Relaxed point defects in PtN2 (Pa-3)

Each is one defect in a periodic cell, named by the atoms that it adds and removes. Nearby atoms may have rearranged, and its site needn't be the most stable one. Unless it was free, the lattice is the bulk crystal's, which may come from another functional.

Cu in place of one Pt atom (CuN64Pt31, atomic moments summing to 0.9 μB), relaxed in r2SCAN:
96
Lattice="9.6409 0 0 0 9.6409 0 0 0 9.6409" pbc="T T T"
N 4.415 1.998 0.405
N 9.241 1.986 0.4
N 2.821 4.417 0.409
N 7.642 4.406 0.405
N 4.408 6.82 0.405
N 9.236 6.863 0.4
N 2.803 9.246 0.396
N 7.632 9.227 0.407
N 2.007 1.998 1.997
N 6.822 1.993 1.996
N 0.411 4.407 1.997
N 5.231 4.411 1.997
N 2 6.825 1.999
N 6.821 6.819 1.997
N 0.412 9.231 2
N 5.23 9.231 1.998
Pt 2.407 0.003 2.403
Pt 0.008 2.396 2.4
Pt 4.822 2.409 2.405
Pt 2.41 4.821 2.406
Pt 7.232 4.815 2.404
Pt 0.003 7.235 2.405
Pt 4.82 7.231 2.407
Pt 7.231 9.635 2.4
N 4.413 0.41 2.819
N 9.244 0.397 2.788
N 2.824 2.819 2.819
N 7.646 2.811 2.813
N 4.41 5.23 2.817
N 9.231 5.225 2.816
N 2.821 7.644 2.817
N 7.642 7.639 2.815
N 2.002 0.408 4.405
N 6.824 0.407 4.408
N 0.41 2.822 4.406
N 5.231 2.82 4.407
N 2.001 5.229 4.407
N 6.823 5.228 4.404
N 0.408 7.643 4.41
N 5.229 7.642 4.408
Pt 0.001 0 4.818
Pt 4.822 0 4.818
Pt 2.411 2.409 4.819
Pt 7.232 2.407 4.818
Pt 0.001 4.82 4.818
Pt 4.822 4.82 4.818
Pt 2.409 7.231 4.818
Pt 7.229 7.229 4.818
N 4.412 1.999 5.226
N 9.234 1.998 5.224
N 2.82 4.411 5.23
N 7.642 4.41 5.227
N 4.41 6.821 5.227
N 9.232 6.819 5.228
N 2.819 9.231 5.227
N 7.641 9.23 5.23
N 2.002 2.004 6.821
N 6.823 1.997 6.819
N 0.41 4.415 6.819
N 5.231 4.411 6.819
N 1.998 6.831 6.823
N 6.82 6.822 6.818
N 0.397 9.243 6.847
N 5.228 9.23 6.817
Pt 2.41 0.007 7.234
Pt 0 2.404 7.229
Pt 4.823 2.409 7.227
Pt 2.409 4.826 7.229
Pt 7.231 4.819 7.227
Pt 4.82 7.229 7.228
Pt 9.636 7.244 7.233
Pt 7.235 9.638 7.232
N 4.412 0.409 7.638
N 9.23 0.409 7.635
N 2.823 2.823 7.64
N 7.644 2.816 7.637
N 4.411 5.23 7.639
N 9.231 5.233 7.639
N 2.821 7.649 7.64
N 7.637 7.643 7.639
N 2.01 0.412 9.229
N 6.839 0.394 9.239
N 0.407 2.776 9.234
N 5.235 2.821 9.229
N 2.001 5.234 9.229
N 6.822 5.223 9.225
N 5.228 7.643 9.228
N 0.402 7.654 9.233
Pt 4.821 0 9.639
Pt 2.415 2.405 9.64
Pt 7.239 2.394 9.637
Pt 0.001 4.82 9.638
Pt 4.821 4.821 9.639
Pt 2.403 7.245 9.64
Pt 7.227 7.235 9.637
Cu 0.001 9.64 9.639

V in place of one Pt atom (N64Pt31V, charge +1), loosely relaxed in r2SCAN:
96
Lattice="9.6409 0 0 0 9.6409 0 0 0 9.6409" pbc="T T T"
V 0.163 0.188 0.179
N 4.408 1.997 0.398
N 9.185 2.022 0.353
N 2.818 4.407 0.4
N 7.63 4.425 0.402
N 4.419 6.816 0.399
N 9.24 6.854 0.402
N 2.828 9.213 0.386
N 7.697 9.252 0.394
N 2.001 1.999 1.997
N 6.814 2.001 1.997
N 0.402 4.405 1.997
N 5.227 4.408 1.994
N 1.999 6.812 1.996
N 6.823 6.822 1.998
N 0.362 9.177 2.005
N 5.223 9.226 1.991
Pt 4.814 2.409 2.402
Pt 9.636 2.4 2.405
Pt 2.405 4.812 2.405
Pt 7.226 4.82 2.404
Pt 4.823 7.222 2.403
Pt 9.635 7.207 2.415
Pt 2.412 9.632 2.396
Pt 7.227 9.637 2.408
N 4.411 0.4 2.814
N 9.22 0.386 2.819
N 2.819 2.814 2.815
N 7.634 2.817 2.815
N 4.407 5.224 2.814
N 9.224 5.219 2.819
N 2.821 7.629 2.814
N 7.639 7.633 2.825
N 2 0.4 4.403
N 6.819 0.402 4.413
N 0.405 2.816 4.403
N 5.227 2.818 4.403
N 1.999 5.226 4.403
N 6.818 5.227 4.405
N 0.405 7.63 4.421
N 5.231 7.636 4.405
Pt 2.41 2.403 4.813
Pt 7.226 2.405 4.818
Pt 4.819 4.819 4.815
Pt 9.635 4.819 4.817
Pt 2.409 7.224 4.818
Pt 7.23 7.226 4.824
Pt 4.822 9.634 4.817
Pt 9.637 9.633 4.836
N 4.41 1.996 5.222
N 9.228 1.994 5.221
N 2.817 4.406 5.224
N 7.636 4.408 5.227
N 4.412 6.816 5.224
N 9.23 6.812 5.24
N 2.822 9.223 5.221
N 7.64 9.226 5.237
N 1.998 2 6.813
N 6.822 2.001 6.819
N 0.402 4.42 6.812
N 5.227 4.411 6.815
N 2 6.822 6.819
N 6.826 6.828 6.824
N 5.242 9.228 6.809
N 0.407 9.238 6.855
Pt 7.245 0.002 7.24
Pt 4.821 2.407 7.221
Pt 9.638 2.412 7.225
Pt 2.406 4.82 7.221
Pt 7.226 4.828 7.224
Pt 0.002 7.241 7.241
Pt 4.828 7.227 7.223
Pt 2.418 9.633 7.211
N 4.425 0.402 7.627
N 2.818 2.818 7.629
N 7.636 2.828 7.633
N 4.407 5.23 7.633
N 9.228 5.235 7.636
N 2.829 7.635 7.631
N 7.649 7.647 7.645
N 9.256 0.393 7.708
N 2.007 0.354 9.185
N 6.856 0.407 9.235
N 0.391 2.832 9.214
N 5.22 2.823 9.221
N 1.995 5.222 9.223
N 6.812 5.243 9.224
N 5.239 7.639 9.223
N 0.4 7.699 9.249
Pt 2.402 2.407 9.632
Pt 7.21 2.422 9.63
Pt 4.819 4.822 9.632
Pt 9.635 4.839 9.634
Pt 2.413 7.225 9.634
Pt 7.244 7.244 9.639
Pt 4.839 9.636 9.63

V in place of one Pt atom (N64Pt31V, charge -1, atomic moments summing to 1.8 μB), loosely relaxed in r2SCAN:
96
Lattice="9.6409 0 0 0 9.6409 0 0 0 9.6409" pbc="T T T"
N 4.411 1.995 0.408
N 9.233 1.995 0.406
N 2.819 4.414 0.41
N 7.642 4.408 0.405
N 4.411 6.82 0.409
N 9.238 6.818 0.403
N 2.822 9.237 0.4
N 7.639 9.231 0.408
N 1.998 1.998 1.994
N 6.82 1.997 1.994
N 0.411 4.407 1.991
N 5.232 4.412 1.997
N 1.996 6.821 1.995
N 6.82 6.82 1.992
N 0.407 9.231 1.99
N 5.23 9.235 1.996
Pt 4.823 2.411 2.407
Pt 9.64 2.407 2.405
Pt 2.409 4.823 2.408
Pt 7.236 4.82 2.403
Pt 0.001 7.236 2.407
Pt 4.824 7.237 2.409
Pt 2.401 9.636 2.408
Pt 7.233 9.638 2.401
N 4.412 0.411 2.817
N 9.234 0.402 2.819
N 2.82 2.817 2.815
N 7.641 2.816 2.814
N 4.412 5.231 2.817
N 9.235 5.226 2.812
N 2.82 7.638 2.814
N 7.64 7.639 2.811
N 1.997 0.411 4.406
N 6.82 0.411 4.407
N 0.412 2.822 4.41
N 5.232 2.822 4.41
N 2.003 5.233 4.408
N 6.826 5.232 4.403
N 0.409 7.644 4.407
N 5.229 7.643 4.411
Pt 4.818 -0.001 4.819
Pt 9.637 0 4.818
Pt 2.411 2.411 4.821
Pt 7.238 2.409 4.819
Pt 0.002 4.824 4.814
Pt 4.828 4.824 4.822
Pt 2.408 7.238 4.82
Pt 7.234 7.235 4.814
N 4.414 2 5.229
N 9.237 1.999 5.228
N 2.822 4.415 5.229
N 7.643 4.413 5.226
N 4.41 6.822 5.23
N 9.233 6.823 5.225
N 2.816 9.235 5.228
N 7.64 9.235 5.229
N 1.999 1.997 6.819
N 6.823 1.997 6.819
N 0.414 4.411 6.815
N 5.234 4.405 6.82
N 1.998 6.821 6.819
N 6.82 6.82 6.815
N 0.405 9.238 6.815
N 5.227 9.228 6.819
Pt 2.407 -0.001 7.237
Pt 0 2.403 7.231
Pt 4.824 2.402 7.236
Pt 2.414 4.821 7.235
Pt 7.238 4.82 7.23
Pt 0.003 7.235 7.235
Pt 4.822 7.227 7.235
Pt 7.236 9.638 7.231
N 4.409 0.405 7.638
N 9.231 0.409 7.644
N 2.822 2.818 7.636
N 7.645 2.817 7.637
N 4.415 5.226 7.639
N 9.238 5.229 7.635
N 2.821 7.64 7.638
N 7.644 7.639 7.635
N 2 0.41 9.227
N 6.817 0.404 9.236
N 0.404 2.824 9.235
N 5.229 2.818 9.233
N 1.999 5.231 9.23
N 6.823 5.226 9.226
N 0.409 7.645 9.23
N 5.23 7.641 9.233
V 0 0 9.638
Pt 2.414 2.405 9.635
Pt 7.24 2.407 9.639
Pt 4.821 4.82 9.639
Pt 9.64 4.824 9.634
Pt 2.403 7.232 9.636
Pt 7.232 7.237 9.633
Pt 4.819 9.638 9.636

V in place of one Pt atom (N64Pt31V, charge -3, atomic moments summing to 3.6 μB), relaxed in r2SCAN:
96
Lattice="9.6409 0 0 0 9.6409 0 0 0 9.6409" pbc="T T T"
Pt 7.24 2.408 0.002
Pt 7.235 7.24 0.002
N 4.408 2 0.403
N 9.23 1.994 0.408
N 2.82 4.415 0.405
N 7.641 4.409 0.405
N 4.42 6.823 0.407
N 9.245 6.819 0.399
N 2.823 9.238 0.396
N 7.642 9.23 0.411
N 1.995 1.995 1.992
N 6.822 1.999 1.995
N 0.405 4.407 1.993
N 5.229 4.41 1.996
N 1.999 6.821 1.995
N 6.826 6.824 2
N 0.411 9.228 1.994
N 5.233 9.235 1.995
Pt 4.819 2.407 2.403
Pt 9.637 2.408 2.396
Pt 2.407 4.82 2.402
Pt 7.232 4.822 2.405
Pt 0.007 7.239 2.404
Pt 4.826 7.233 2.405
Pt 2.399 9.637 2.402
Pt 7.23 9.639 2.399
N 4.414 0.408 2.815
N 9.238 0.398 2.819
N 2.816 2.816 2.811
N 7.641 2.817 2.815
N 4.41 5.231 2.815
N 9.233 5.226 2.813
N 2.82 7.64 2.813
N 7.645 7.644 2.816
N 1.999 0.404 4.403
N 6.823 0.41 4.413
N 0.408 2.819 4.412
N 5.228 2.82 4.408
N 2.001 5.226 4.409
N 6.824 5.229 4.408
N 0.409 7.642 4.405
N 5.23 7.641 4.409
Pt 0.001 0 4.818
Pt 4.821 0.001 4.819
Pt 2.407 2.406 4.818
Pt 7.231 2.408 4.82
Pt 0.001 4.82 4.818
Pt 4.822 4.821 4.819
Pt 2.409 7.23 4.817
Pt 7.234 7.233 4.818
N 4.411 2.001 5.226
N 9.233 1.998 5.229
N 2.819 4.41 5.227
N 7.642 4.413 5.226
N 4.414 6.822 5.227
N 9.234 6.822 5.221
N 2.82 9.229 5.223
N 7.643 9.235 5.232
N 1.999 1.997 6.82
N 6.824 2.002 6.824
N 0.41 4.414 6.822
N 5.232 4.41 6.822
N 2.002 6.824 6.821
N 6.828 6.825 6.825
N 0.403 9.241 6.815
N 5.227 9.232 6.822
Pt 2.411 0.002 7.235
Pt 7.241 0.005 7.233
Pt 4.818 2.407 7.231
Pt 9.636 2.4 7.229
Pt 2.411 4.82 7.229
Pt 7.235 4.821 7.231
Pt 0.006 7.232 7.237
Pt 4.824 7.232 7.231
N 4.408 0.405 7.641
N 9.231 0.412 7.64
N 2.818 2.818 7.637
N 7.645 2.82 7.641
N 4.413 5.23 7.641
N 9.237 5.232 7.642
N 2.821 7.642 7.641
N 7.648 7.646 7.644
N 2 0.409 9.224
N 6.818 0.402 9.24
N 0.398 2.821 9.235
N 5.223 2.819 9.229
N 2.002 5.23 9.23
N 6.824 5.224 9.23
N 0.413 7.645 9.226
N 5.234 7.641 9.233
Pt 4.821 0 9.639
Pt 2.408 2.399 9.634
Pt 0.002 4.82 9.638
Pt 4.822 4.821 9.639
Pt 2.402 7.231 9.633
V 0 9.639 9.637

V in place of one Pt atom (N64Pt31V, charge -2, atomic moments summing to 2.7 μB), relaxed in r2SCAN:
96
Lattice="9.6409 0 0 0 9.6409 0 0 0 9.6409" pbc="T T T"
Pt 7.241 2.409 0.002
Pt 7.234 7.242 0
N 4.409 1.996 0.403
N 9.23 1.995 0.407
N 2.817 4.416 0.408
N 7.643 4.409 0.406
N 4.418 6.822 0.407
N 9.243 6.819 0.399
N 2.821 9.239 0.397
N 7.642 9.229 0.41
N 1.994 1.993 1.991
N 6.822 1.997 1.993
N 0.407 4.408 1.994
N 5.23 4.411 1.996
N 1.996 6.822 1.995
N 6.825 6.824 1.998
N 0.412 9.228 1.995
N 5.234 9.233 1.995
Pt 4.822 2.407 2.402
Pt 9.64 2.408 2.396
Pt 2.406 4.821 2.404
Pt 7.233 4.818 2.405
Pt 0.006 7.241 2.407
Pt 4.824 7.233 2.406
Pt 2.399 9.637 2.405
Pt 7.232 9.637 2.398
N 4.417 0.41 2.814
N 9.238 0.4 2.82
N 2.817 2.814 2.812
N 7.644 2.815 2.815
N 4.411 5.231 2.816
N 9.231 5.225 2.815
N 2.82 7.641 2.813
N 7.646 7.645 2.816
N 1.999 0.405 4.404
N 6.825 0.41 4.412
N 0.41 2.817 4.413
N 5.231 2.818 4.406
N 1.999 5.228 4.407
N 6.824 5.231 4.406
N 0.409 7.643 4.405
N 5.231 7.643 4.41
Pt 2.409 2.405 4.819
Pt 7.234 2.409 4.82
Pt 0.001 4.819 4.818
Pt 4.821 4.819 4.818
Pt 2.41 7.231 4.816
Pt 7.235 7.235 4.818
Pt 0.001 9.64 4.818
Pt 4.822 9.64 4.818
N 4.413 1.996 5.225
N 9.234 1.996 5.229
N 2.818 4.41 5.228
N 7.643 4.413 5.228
N 4.412 6.821 5.228
N 9.233 6.821 5.221
N 2.818 9.23 5.224
N 7.644 9.235 5.232
N 1.996 1.995 6.82
N 6.822 2 6.822
N 0.412 4.417 6.821
N 5.231 4.411 6.82
N 1.998 6.825 6.821
N 6.825 6.826 6.824
N 0.404 9.241 6.815
N 5.225 9.232 6.821
Pt 2.41 0.003 7.237
Pt 7.244 0.003 7.229
Pt 4.819 2.408 7.228
Pt 9.637 2.4 7.227
Pt 2.41 4.822 7.23
Pt 7.235 4.819 7.231
Pt 0.002 7.233 7.238
Pt 4.82 7.235 7.231
N 4.409 0.408 7.641
N 9.23 0.413 7.64
N 2.817 2.817 7.638
N 7.647 2.818 7.641
N 4.412 5.231 7.64
N 9.235 5.233 7.642
N 2.82 7.643 7.643
N 7.649 7.647 7.644
N 1.999 0.411 9.225
N 6.821 0.402 9.238
N 0.4 2.82 9.235
N 5.225 2.819 9.227
N 1.998 5.232 9.228
N 6.824 5.224 9.227
N 0.413 7.644 9.227
N 5.234 7.644 9.232
Pt 4.821 -0.001 9.639
Pt 2.41 2.399 9.636
Pt 0.001 4.819 9.639
Pt 4.82 4.82 9.639
Pt 2.402 7.231 9.634
V 0 9.64 9.638

V in place of one Pt atom (N64Pt31V, atomic moments summing to 0.9 μB), loosely relaxed in r2SCAN:
96
Lattice="9.6409 0 0 0 9.6409 0 0 0 9.6409" pbc="T T T"
V 0.085 0.189 0.004
Pt 2.402 2.403 0.001
Pt 7.217 2.418 0.003
Pt 9.637 4.838 0
N 4.409 1.993 0.405
N 9.196 2.048 0.427
N 2.818 4.409 0.408
N 7.633 4.422 0.408
N 4.418 6.816 0.403
N 9.241 6.847 0.397
N 2.838 9.215 0.401
N 7.68 9.235 0.396
N 1.995 2.001 2.003
N 6.818 2.002 2.002
N 0.404 4.418 2.003
N 5.228 4.409 1.998
N 1.999 6.821 1.995
N 6.825 6.825 1.997
N 0.392 9.222 1.969
N 5.233 9.228 1.995
Pt 4.819 2.406 2.407
Pt 9.636 2.417 2.419
Pt 2.407 4.818 2.409
Pt 7.228 4.823 2.408
Pt 0.002 7.234 2.402
Pt 4.823 7.227 2.404
Pt 2.407 9.636 2.399
Pt 7.237 9.638 2.4
N 4.415 0.403 2.815
N 9.231 0.4 2.808
N 2.821 2.817 2.819
N 7.637 2.822 2.823
N 4.409 5.227 2.816
N 9.228 5.235 2.823
N 2.823 7.637 2.813
N 7.646 7.641 2.816
N 1.999 0.402 4.401
N 6.822 0.405 4.406
N 0.407 2.817 4.419
N 5.227 2.818 4.408
N 1.999 5.224 4.407
N 6.82 5.227 4.407
N 0.408 7.637 4.407
N 5.231 7.639 4.406
Pt 2.407 2.403 4.818
Pt 7.227 2.406 4.822
Pt 4.819 4.817 4.817
Pt 9.638 4.819 4.819
Pt 2.409 7.224 4.814
Pt 7.231 7.227 4.816
Pt 4.822 9.637 4.815
Pt 9.64 9.635 4.817
N 4.41 1.994 5.225
N 9.23 1.992 5.233
N 2.818 4.405 5.229
N 7.638 4.409 5.23
N 4.412 6.817 5.224
N 9.232 6.816 5.224
N 2.819 9.225 5.221
N 7.641 9.227 5.227
N 1.998 1.994 6.822
N 6.819 1.997 6.823
N 0.403 4.409 6.819
N 5.227 4.407 6.818
N 2.001 6.818 6.818
N 6.823 6.821 6.82
N 0.41 9.223 6.822
N 5.235 9.227 6.813
Pt 4.819 2.404 7.226
Pt 9.638 2.401 7.241
Pt 2.408 4.815 7.227
Pt 7.227 4.82 7.228
Pt 0.004 7.23 7.231
Pt 4.823 7.227 7.225
Pt 2.42 9.631 7.22
Pt 7.236 9.635 7.228
N 4.418 0.402 7.635
N 2.819 2.813 7.639
N 7.637 2.818 7.642
N 4.409 5.228 7.636
N 9.229 5.227 7.641
N 2.827 7.633 7.634
N 7.647 7.639 7.638
N 9.231 0.363 7.665
N 2.018 0.356 9.209
N 6.843 0.402 9.232
N 0.393 2.837 9.239
N 5.221 2.818 9.226
N 1.996 5.223 9.227
N 6.815 5.235 9.226
N 5.236 7.638 9.226
N 0.402 7.681 9.234
Pt 4.818 4.818 9.637
Pt 2.412 7.227 9.636
Pt 7.239 7.24 9.638
Pt 4.833 9.634 9.637

Cr in place of one Pt atom (CrN64Pt31, charge +2, atomic moments summing to 1.8 μB), loosely relaxed in r2SCAN:
96
Lattice="9.6409 0 0 0 9.6409 0 0 0 9.6409" pbc="T T T"
Pt 2.413 2.408 0.002
Pt 2.406 7.238 0.001
N 4.413 1.997 0.402
N 9.238 2.003 0.4
N 2.821 4.418 0.409
N 7.636 4.406 0.402
N 4.413 6.821 0.406
N 9.239 6.847 0.396
N 2.812 9.245 0.4
N 7.654 9.23 0.396
N 2.009 2.003 1.998
N 6.826 1.998 1.995
N 0.405 4.411 1.995
N 5.226 4.418 2.001
N 2.005 6.824 1.999
N 6.824 6.822 1.995
N 0.407 9.232 1.995
N 5.224 9.24 1.993
Pt 2.411 0.003 2.403
Pt 0.012 2.405 2.403
Pt 4.819 2.41 2.403
Pt 2.41 4.819 2.409
Pt 7.234 4.819 2.404
Pt 0.004 7.227 2.405
Pt 4.821 7.233 2.409
Pt 7.231 9.633 2.4
N 4.421 0.404 2.82
N 9.244 0.392 2.796
N 2.821 2.817 2.82
N 7.644 2.812 2.816
N 4.416 5.227 2.813
N 9.24 5.216 2.819
N 2.819 7.64 2.819
N 7.64 7.634 2.816
N 2.003 0.408 4.409
N 6.828 0.408 4.407
N 0.41 2.82 4.41
N 5.231 2.815 4.408
N 2.004 5.227 4.409
N 6.826 5.229 4.405
N 0.407 7.643 4.41
N 5.229 7.636 4.412
Pt 0 0.001 4.816
Pt 4.822 0.002 4.817
Pt 2.409 2.408 4.817
Pt 7.232 2.408 4.818
Pt 0.001 4.82 4.818
Pt 4.823 4.822 4.82
Pt 2.408 7.231 4.818
Pt 7.23 7.231 4.818
N 4.412 2.006 5.223
N 9.234 1.998 5.223
N 2.817 4.41 5.228
N 7.639 4.411 5.225
N 4.411 6.828 5.227
N 9.231 6.82 5.223
N 2.815 9.231 5.228
N 7.639 9.231 5.226
N 2.003 2.007 6.82
N 6.825 2.002 6.817
N 0.404 4.427 6.816
N 5.227 4.412 6.824
N 2 6.83 6.822
N 6.822 6.825 6.817
N 5.217 9.234 6.816
N 0.394 9.251 6.837
Pt 2.41 0.008 7.235
Pt 4.822 2.407 7.226
Pt 9.639 2.412 7.228
Pt 2.41 4.821 7.232
Pt 7.23 4.822 7.224
Pt 4.824 7.23 7.231
Pt 9.632 7.233 7.229
Pt 7.228 9.639 7.23
N 4.419 0.403 7.642
N 9.237 0.405 7.64
N 2.82 2.818 7.641
N 7.639 2.817 7.637
N 4.414 5.225 7.635
N 9.236 5.225 7.64
N 2.817 7.643 7.644
N 7.635 7.638 7.638
N 1.99 0.412 9.238
N 6.831 0.394 9.236
N 0.405 2.79 9.238
N 5.23 2.82 9.229
N 2.007 5.233 9.233
N 6.822 5.222 9.225
N 0.406 7.633 9.233
N 5.23 7.643 9.233
Pt 7.235 2.401 9.636
Pt 0.002 4.819 9.637
Pt 4.821 4.821 9.638
Pt 7.23 7.231 9.635
Cr 0.002 9.639 9.638
Pt 4.821 9.64 9.639

Cr in place of one Pt atom (CrN64Pt31, atomic moments summing to 3.5 μB), relaxed in r2SCAN:
96
Lattice="9.6409 0 0 0 9.6409 0 0 0 9.6409" pbc="T T T"
Pt 7.24 2.404 0
N 4.41 1.998 0.403
N 9.237 1.982 0.4
N 2.819 4.414 0.407
N 7.641 4.408 0.405
N 4.411 6.822 0.405
N 9.238 6.827 0.397
N 2.812 9.239 0.396
N 7.658 9.231 0.403
N 2.001 2.002 1.994
N 6.823 1.997 1.995
N 0.407 4.411 1.995
N 5.231 4.41 2.001
N 1.998 6.823 1.995
N 6.821 6.821 1.996
N 0.41 9.23 1.998
N 5.229 9.233 1.995
Pt 2.409 0.003 2.4
Pt 0.006 2.411 2.402
Pt 4.82 2.407 2.403
Pt 2.408 4.819 2.407
Pt 7.233 4.821 2.404
Pt 4.824 7.231 2.407
Pt 9.639 7.232 2.398
Pt 7.231 9.633 2.402
N 4.417 0.408 2.817
N 9.238 0.402 2.787
N 2.822 2.818 2.816
N 7.644 2.816 2.816
N 4.41 5.23 2.81
N 9.233 5.226 2.818
N 2.82 7.642 2.814
N 7.641 7.637 2.817
N 2.002 0.409 4.405
N 6.824 0.408 4.409
N 0.412 2.82 4.411
N 5.232 2.819 4.408
N 2.002 5.229 4.408
N 6.823 5.229 4.407
N 0.408 7.64 4.407
N 5.231 7.641 4.41
Pt 0.001 0 4.818
Pt 2.41 2.408 4.819
Pt 7.233 2.408 4.82
Pt 0.001 4.819 4.818
Pt 4.821 4.819 4.818
Pt 2.409 7.231 4.817
Pt 7.232 7.23 4.818
Pt 4.821 9.64 4.817
N 4.412 1.999 5.225
N 9.234 1.999 5.226
N 2.819 4.41 5.228
N 7.641 4.41 5.227
N 4.411 6.821 5.226
N 9.231 6.82 5.223
N 2.819 9.231 5.226
N 7.641 9.23 5.23
N 2.001 2.004 6.82
N 6.823 1.999 6.822
N 0.409 4.416 6.818
N 5.231 4.411 6.825
N 1.999 6.825 6.82
N 6.821 6.822 6.82
N 0.405 9.239 6.847
N 5.226 9.233 6.818
Pt 2.412 0.008 7.233
Pt 0.003 2.41 7.234
Pt 4.819 2.409 7.227
Pt 2.409 4.82 7.23
Pt 7.233 4.821 7.227
Pt 4.822 7.233 7.23
Pt 9.638 7.231 7.232
Pt 7.233 9.636 7.236
N 4.413 0.408 7.641
N 9.232 0.41 7.635
N 2.822 2.82 7.64
N 7.645 2.818 7.641
N 4.411 5.231 7.635
N 9.235 5.23 7.641
N 2.82 7.644 7.64
N 7.642 7.638 7.642
N 1.984 0.411 9.231
N 6.829 0.402 9.238
N 0.405 2.813 9.238
N 5.231 2.819 9.23
N 2.001 5.232 9.229
N 6.822 5.227 9.228
N 5.232 7.642 9.232
N 0.405 7.657 9.234
Cr 0.001 0 9.636
Pt 4.821 0 9.639
Pt 2.409 2.405 9.638
Pt 0.002 4.82 9.638
Pt 4.821 4.82 9.639
Pt 2.403 7.235 9.636
Pt 7.234 7.235 9.639

Cr in place of one Pt atom (CrN64Pt31, charge -2, atomic moments summing to 3.6 μB), relaxed in r2SCAN:
96
Lattice="9.6409 0 0 0 9.6409 0 0 0 9.6409" pbc="T T T"
Pt 7.237 2.404 0.001
Pt 7.238 7.236 0
N 4.409 2 0.405
N 9.234 1.981 0.404
N 2.821 4.413 0.405
N 7.641 4.409 0.407
N 4.415 6.821 0.406
N 9.242 6.824 0.4
N 2.816 9.238 0.396
N 7.659 9.233 0.407
N 1.998 1.997 1.993
N 6.821 1.998 1.997
N 0.407 4.409 1.995
N 5.23 4.41 1.997
N 2.001 6.822 1.994
N 6.826 6.822 1.999
N 0.407 9.233 1.974
N 5.231 9.232 1.996
Pt 4.82 2.408 2.405
Pt 9.639 2.404 2.401
Pt 2.408 4.82 2.404
Pt 7.232 4.82 2.407
Pt 0.006 7.237 2.399
Pt 4.825 7.231 2.406
Pt 2.403 9.638 2.398
Pt 7.235 9.638 2.402
N 4.411 0.408 2.816
N 9.238 0.401 2.809
N 2.818 2.818 2.812
N 7.641 2.816 2.815
N 4.41 5.23 2.816
N 9.233 5.23 2.816
N 2.821 7.64 2.812
N 7.646 7.641 2.816
N 2.001 0.406 4.404
N 6.823 0.408 4.409
N 0.406 2.819 4.409
N 5.228 2.819 4.409
N 2.001 5.228 4.408
N 6.823 5.228 4.409
N 0.409 7.642 4.405
N 5.23 7.64 4.409
Pt 0.002 0 4.817
Pt 4.822 0 4.817
Pt 2.407 2.408 4.817
Pt 7.23 2.408 4.819
Pt 0.002 4.82 4.817
Pt 4.822 4.821 4.818
Pt 2.411 7.232 4.816
Pt 7.233 7.232 4.818
N 4.411 2 5.227
N 9.232 1.998 5.229
N 2.82 4.411 5.227
N 7.642 4.411 5.227
N 4.413 6.821 5.228
N 9.234 6.821 5.225
N 2.821 9.231 5.227
N 7.643 9.233 5.232
N 1.998 2 6.819
N 6.823 2 6.823
N 0.409 4.411 6.819
N 5.231 4.411 6.819
N 2.002 6.824 6.82
N 6.826 6.823 6.823
N 0.403 9.239 6.825
N 5.23 9.233 6.819
Pt 2.406 0.003 7.233
Pt 7.237 0.002 7.238
Pt 4.82 2.409 7.231
Pt 9.638 2.403 7.234
Pt 2.409 4.821 7.229
Pt 7.232 4.82 7.231
Pt 0.005 7.236 7.233
Pt 4.825 7.232 7.23
N 4.41 0.408 7.64
N 2.818 2.819 7.637
N 7.643 2.819 7.641
N 4.411 5.231 7.639
N 9.234 5.231 7.64
N 2.822 7.643 7.638
N 7.646 7.643 7.642
N 9.235 0.407 7.66
N 1.984 0.407 9.229
N 6.826 0.402 9.239
N 0.4 2.815 9.235
N 5.227 2.819 9.231
N 2.002 5.23 9.229
N 6.822 5.226 9.231
N 5.233 7.64 9.231
N 0.408 7.658 9.231
Pt 4.821 0 9.638
Pt 2.405 2.405 9.635
Pt 0.002 4.82 9.638
Pt 4.821 4.821 9.638
Pt 2.405 7.236 9.633
Cr 0 9.64 9.637
